Relaxed structures from a DFT study of atomic Cl adsorbed on Ru(0001) precovered with 6.9 Cl per nm²

They can include metastable forms and reference structures, such as a clean host or a free molecule. Learned potentials proposed many of the starting structures, and made any amorphous part.

A slab (Cl8Ru64), relaxed in rev-vdW-DF2 with the first 32 atoms held:
72
Lattice="10.8425 0 0 -5.4212 9.3898 0 0 0 22.5" pbc="T T F"
Ru 0 1.565 6
Ru 2.711 1.565 6
Ru 5.421 1.565 6
Ru 8.132 1.565 6
Ru -1.355 3.912 6
Ru 1.355 3.912 6
Ru 4.066 3.912 6
Ru 6.777 3.912 6
Ru -2.711 6.26 6
Ru 0 6.26 6
Ru 2.711 6.26 6
Ru 5.421 6.26 6
Ru -4.066 8.607 6
Ru -1.355 8.607 6
Ru 1.355 8.607 6
Ru 4.066 8.607 6
Ru 1.355 0.783 8.138
Ru 4.066 0.783 8.138
Ru 6.777 0.783 8.138
Ru 9.487 0.783 8.138
Ru 0 3.13 8.138
Ru 2.711 3.13 8.138
Ru 5.421 3.13 8.138
Ru 8.132 3.13 8.138
Ru -1.355 5.477 8.138
Ru 1.355 5.477 8.138
Ru 4.066 5.477 8.138
Ru 6.777 5.477 8.138
Ru -2.711 7.825 8.138
Ru 0 7.825 8.138
Ru 2.711 7.825 8.138
Ru 5.421 7.825 8.138
Ru 0.019 1.572 10.281
Ru 2.71 1.552 10.267
Ru 5.421 1.561 10.271
Ru 8.125 1.565 10.269
Ru -1.355 3.908 10.271
Ru 1.348 3.913 10.269
Ru 4.084 3.92 10.281
Ru 6.776 3.899 10.266
Ru 0 6.247 10.267
Ru -2.692 6.267 10.281
Ru 2.711 6.256 10.271
Ru 5.414 6.26 10.269
Ru -4.066 8.603 10.271
Ru -1.362 8.607 10.269
Ru 1.374 8.615 10.281
Ru 4.066 8.594 10.266
Ru 4.073 0.785 12.31
Ru 9.462 0.762 12.289
Ru 2.686 3.11 12.289
Ru 8.139 3.133 12.31
Ru 1.363 5.481 12.31
Ru 6.752 5.457 12.289
Ru -0.025 7.805 12.289
Ru 5.429 7.828 12.311
Ru 1.372 0.768 12.351
Ru 6.77 0.797 12.365
Ru -0.008 3.145 12.364
Ru 5.437 3.116 12.352
Ru -1.339 5.463 12.351
Ru 4.059 5.492 12.365
Ru -2.718 7.84 12.363
Ru 2.726 7.81 12.351
Cl 8.38 0.115 14.327
Cl 1.607 2.463 14.329
Cl 5.67 4.809 14.327
Cl -1.105 7.158 14.328
Cl 5.152 1.364 14.355
Cl -1.624 3.71 14.355
Cl 2.442 6.058 14.355
Cl -4.336 8.406 14.355

A slab (Cl8Ru64), relaxed in rev-vdW-DF2 with the first 32 atoms held:
72
Lattice="10.8425 0 0 -5.4212 9.3898 0 0 0 22.5" pbc="T T F"
Ru 0 1.565 6
Ru 2.711 1.565 6
Ru 5.421 1.565 6
Ru 8.132 1.565 6
Ru -1.355 3.912 6
Ru 1.355 3.912 6
Ru 4.066 3.912 6
Ru 6.777 3.912 6
Ru -2.711 6.26 6
Ru 0 6.26 6
Ru 2.711 6.26 6
Ru 5.421 6.26 6
Ru -4.066 8.607 6
Ru -1.355 8.607 6
Ru 1.355 8.607 6
Ru 4.066 8.607 6
Ru 1.355 0.783 8.138
Ru 4.066 0.783 8.138
Ru 6.777 0.783 8.138
Ru 9.487 0.783 8.138
Ru 0 3.13 8.138
Ru 2.711 3.13 8.138
Ru 5.421 3.13 8.138
Ru 8.132 3.13 8.138
Ru -1.355 5.477 8.138
Ru 1.355 5.477 8.138
Ru 4.066 5.477 8.138
Ru 6.777 5.477 8.138
Ru -2.711 7.825 8.138
Ru 0 7.825 8.138
Ru 2.711 7.825 8.138
Ru 5.421 7.825 8.138
Ru 0 1.56 10.272
Ru 2.704 1.565 10.268
Ru 5.44 1.572 10.281
Ru 8.131 1.552 10.267
Ru -1.336 3.92 10.282
Ru 1.355 3.9 10.267
Ru 4.066 3.908 10.272
Ru 6.77 3.913 10.268
Ru 5.421 6.247 10.267
Ru -2.711 6.255 10.272
Ru -0.007 6.26 10.269
Ru 2.729 6.267 10.281
Ru -4.047 8.615 10.281
Ru -1.356 8.595 10.267
Ru 1.355 8.603 10.272
Ru 4.059 8.607 10.268
Ru 4.04 0.764 12.289
Ru 9.494 0.786 12.31
Ru 2.717 3.133 12.31
Ru 8.106 3.111 12.289
Ru 1.329 5.458 12.289
Ru 6.783 5.481 12.31
Ru 0.006 7.829 12.31
Ru 5.395 7.806 12.289
Ru 1.35 0.797 12.364
Ru 6.792 0.766 12.352
Ru 0.016 3.113 12.352
Ru 5.416 3.144 12.365
Ru -1.36 5.491 12.365
Ru 4.082 5.461 12.352
Ru -2.695 7.809 12.352
Ru 2.705 7.839 12.364
Cl 2.953 0.138 14.33
Cl 7.018 2.485 14.33
Cl 0.24 4.832 14.329
Cl 4.307 7.179 14.329
Cl -0.28 1.389 14.353
Cl 3.785 3.736 14.354
Cl -2.991 6.086 14.353
Cl 1.075 8.432 14.354

A slab (Cl8Ru64), relaxed in rev-vdW-DF2 with the first 32 atoms held:
72
Lattice="10.8425 0 0 -5.4212 9.3898 0 0 0 22.5" pbc="T T F"
Ru 0 1.565 6
Ru 2.711 1.565 6
Ru 5.421 1.565 6
Ru 8.132 1.565 6
Ru -1.355 3.912 6
Ru 1.355 3.912 6
Ru 4.066 3.912 6
Ru 6.777 3.912 6
Ru -2.711 6.26 6
Ru 0 6.26 6
Ru 2.711 6.26 6
Ru 5.421 6.26 6
Ru -4.066 8.607 6
Ru -1.355 8.607 6
Ru 1.355 8.607 6
Ru 4.066 8.607 6
Ru 1.355 0.783 8.138
Ru 4.066 0.783 8.138
Ru 6.777 0.783 8.138
Ru 9.487 0.783 8.138
Ru 0 3.13 8.138
Ru 2.711 3.13 8.138
Ru 5.421 3.13 8.138
Ru 8.132 3.13 8.138
Ru -1.355 5.477 8.138
Ru 1.355 5.477 8.138
Ru 4.066 5.477 8.138
Ru 6.777 5.477 8.138
Ru -2.711 7.825 8.138
Ru 0 7.825 8.138
Ru 2.711 7.825 8.138
Ru 5.421 7.825 8.138
Ru 0.008 1.558 10.266
Ru 2.712 1.566 10.277
Ru 5.424 1.556 10.268
Ru 8.132 1.572 10.263
Ru -1.37 3.914 10.26
Ru 1.363 3.913 10.268
Ru 4.067 3.908 10.265
Ru 6.768 3.916 10.271
Ru 5.436 6.241 10.287
Ru -2.722 6.259 10.275
Ru 0.001 6.264 10.257
Ru 2.717 6.256 10.263
Ru -4.058 8.62 10.278
Ru -1.342 8.623 10.291
Ru 1.364 8.61 10.271
Ru 4.058 8.607 10.268
Ru 6.775 0.77 12.313
Ru 9.488 0.76 12.304
Ru -0.047 3.134 12.307
Ru 2.703 3.138 12.317
Ru 8.159 3.128 12.321
Ru 5.431 3.157 12.307
Ru -1.339 5.488 12.3
Ru 1.332 5.478 12.308
Ru 4.019 5.488 12.33
Ru -2.723 7.805 12.317
Ru 0.025 7.81 12.35
Ru 2.719 7.783 12.326
Ru 5.415 7.844 12.295
Ru 1.347 0.795 12.364
Ru 4.069 0.816 12.367
Ru 6.805 5.469 12.427
Cl 5.665 0.114 14.322
Cl 2.698 1.882 14.338
Cl 0.037 6.055 14.294
Cl 5.288 9.354 14.28
Cl -1.389 3.023 14.37
Cl 5.851 4.034 14.438
Cl 3.371 6.659 14.384
Cl -3.27 6.906 14.427

A slab (Cl8Ru64), relaxed in rev-vdW-DF2 with the first 32 atoms held:
72
Lattice="10.8425 0 0 -5.4212 9.3898 0 0 0 22.5" pbc="T T F"
Ru 0 1.565 6
Ru 2.711 1.565 6
Ru 5.421 1.565 6
Ru 8.132 1.565 6
Ru -1.355 3.912 6
Ru 1.355 3.912 6
Ru 4.066 3.912 6
Ru 6.777 3.912 6
Ru -2.711 6.26 6
Ru 0 6.26 6
Ru 2.711 6.26 6
Ru 5.421 6.26 6
Ru -4.066 8.607 6
Ru -1.355 8.607 6
Ru 1.355 8.607 6
Ru 4.066 8.607 6
Ru 1.355 0.783 8.138
Ru 4.066 0.783 8.138
Ru 6.777 0.783 8.138
Ru 9.487 0.783 8.138
Ru 0 3.13 8.138
Ru 2.711 3.13 8.138
Ru 5.421 3.13 8.138
Ru 8.132 3.13 8.138
Ru -1.355 5.477 8.138
Ru 1.355 5.477 8.138
Ru 4.066 5.477 8.138
Ru 6.777 5.477 8.138
Ru -2.711 7.825 8.138
Ru 0 7.825 8.138
Ru 2.711 7.825 8.138
Ru 5.421 7.825 8.138
Ru 0.019 1.573 10.282
Ru 2.71 1.552 10.267
Ru 5.421 1.561 10.272
Ru 8.125 1.565 10.269
Ru -1.355 3.908 10.271
Ru 1.348 3.913 10.269
Ru 4.085 3.92 10.281
Ru 6.776 3.9 10.267
Ru 0 6.247 10.267
Ru -2.692 6.267 10.281
Ru 2.711 6.255 10.271
Ru 5.415 6.26 10.268
Ru -4.066 8.603 10.271
Ru -1.362 8.608 10.269
Ru 1.374 8.615 10.281
Ru 4.066 8.595 10.267
Ru 4.072 0.787 12.31
Ru 9.461 0.764 12.289
Ru 2.684 3.111 12.289
Ru 8.139 3.135 12.31
Ru 1.362 5.482 12.31
Ru 6.751 5.46 12.289
Ru -0.026 7.806 12.289
Ru 5.428 7.829 12.31
Ru 1.371 0.765 12.351
Ru 6.771 0.797 12.364
Ru -0.005 3.145 12.365
Ru 5.437 3.114 12.351
Ru -1.34 5.461 12.351
Ru 4.061 5.492 12.364
Ru -2.715 7.839 12.365
Ru 2.726 7.808 12.352
Cl 8.368 0.147 14.33
Cl 1.594 2.5 14.331
Cl 5.658 4.842 14.33
Cl -1.122 7.186 14.329
Cl 5.136 1.398 14.354
Cl -1.637 3.739 14.354
Cl 2.425 6.097 14.353
Cl -4.352 8.451 14.352
